Relaxed structures: In0.625Al0.375As0.9375Sb0.0625/Al0.875Ga0.125Sb on GaSb(001)

Each layer is strained to the substrate's lattice, and an alloy is one quasirandom cell.

A superlattice of the two layers (Al30As22Ga3In15Sb26), relaxed in r2SCAN:
96
Lattice="8.6394 0 0 0 8.6394 0 0 0 35.9696" pbc="T T T"
In 0.08 8.634 0.585
Al 4.22 8.635 0.61
Al 4.325 4.344 0.714
In 8.614 4.345 0.679
As 2.246 0.006 2.079
As 2.244 4.318 2.071
As 6.38 4.414 2.149
Sb 6.396 8.557 2.125
In 2.191 2.168 3.612
Al 6.457 6.386 3.641
In 2.188 6.473 3.596
In 6.458 2.243 3.667
As 4.426 6.461 5.04
As 8.539 6.458 4.998
As 0.015 2.173 5.127
As 4.31 2.17 5.174
In 4.348 4.359 6.62
In 8.608 4.356 6.613
In 4.36 8.595 6.596
In 8.592 8.598 6.586
As 2.166 4.437 8.067
As 2.165 8.526 8.061
As 6.467 0 8.189
As 6.468 4.322 8.194
In 2.195 2.173 9.443
Al 2.188 6.47 9.44
Al 6.448 2.161 9.484
Al 6.45 6.482 9.471
As 0.011 6.47 10.661
As 8.544 2.175 10.779
As 4.306 6.469 10.825
As 4.418 2.177 10.939
Al 4.344 4.358 12.247
In 8.604 4.363 12.248
In 0.049 8.606 12.194
Al 4.263 8.612 12.169
As 2.261 4.318 13.59
As 2.269 8.637 13.607
As 6.371 4.439 13.716
Sb 6.381 8.527 13.746
In 2.216 2.169 15.125
In 2.213 6.464 15.126
In 6.45 2.258 15.207
Al 6.447 6.366 15.26
As 0.032 2.171 16.646
As 8.578 6.448 16.576
As 4.31 2.177 16.738
As 4.397 6.443 16.669
Al 0.016 4.325 17.931
Al 8.629 8.618 17.898
Ga 4.314 4.326 18.037
Al 4.341 8.618 17.957
Sb 2.143 4.331 19.522
Sb 6.506 4.312 19.506
Sb 2.15 8.616 19.46
Sb 6.5 8.635 19.492
Al 2.157 2.138 21.023
Al 6.49 2.15 21.045
Al 6.49 6.478 21.042
Al 2.157 6.491 21.054
Sb 0.007 2.152 22.595
Sb 4.319 2.152 22.583
Sb 0.001 6.481 22.602
Sb 4.326 6.481 22.589
Al 0.002 4.318 24.14
Al 4.321 4.318 24.137
Al 4.323 8.636 24.144
Al 0 8.637 24.151
Sb 2.162 -0.001 25.695
Sb 2.159 4.319 25.688
Sb 6.483 4.325 25.691
Sb 6.481 8.634 25.697
Al 2.153 2.162 27.242
Al 6.485 2.161 27.238
Al 2.153 6.476 27.24
Ga 6.483 6.479 27.238
Sb 4.322 2.164 28.771
Sb 8.635 2.157 28.8
Sb 4.327 6.479 28.77
Sb 8.629 6.486 28.796
Al 4.318 0.004 30.318
Ga 4.33 4.321 30.294
Al 8.622 4.321 30.343
Al 8.636 0.003 30.365
Sb 2.189 4.318 31.833
Sb 2.183 0.012 31.897
Sb 6.45 0.007 31.894
Sb 6.441 4.322 31.88
Al 2.209 2.197 33.432
Al 6.423 2.168 33.445
Al 2.208 6.454 33.397
Al 6.422 6.481 33.437
Sb 0 2.198 34.883
Sb 0.012 6.459 34.851
Sb 4.294 6.461 35.047
Sb 4.312 2.195 35.079
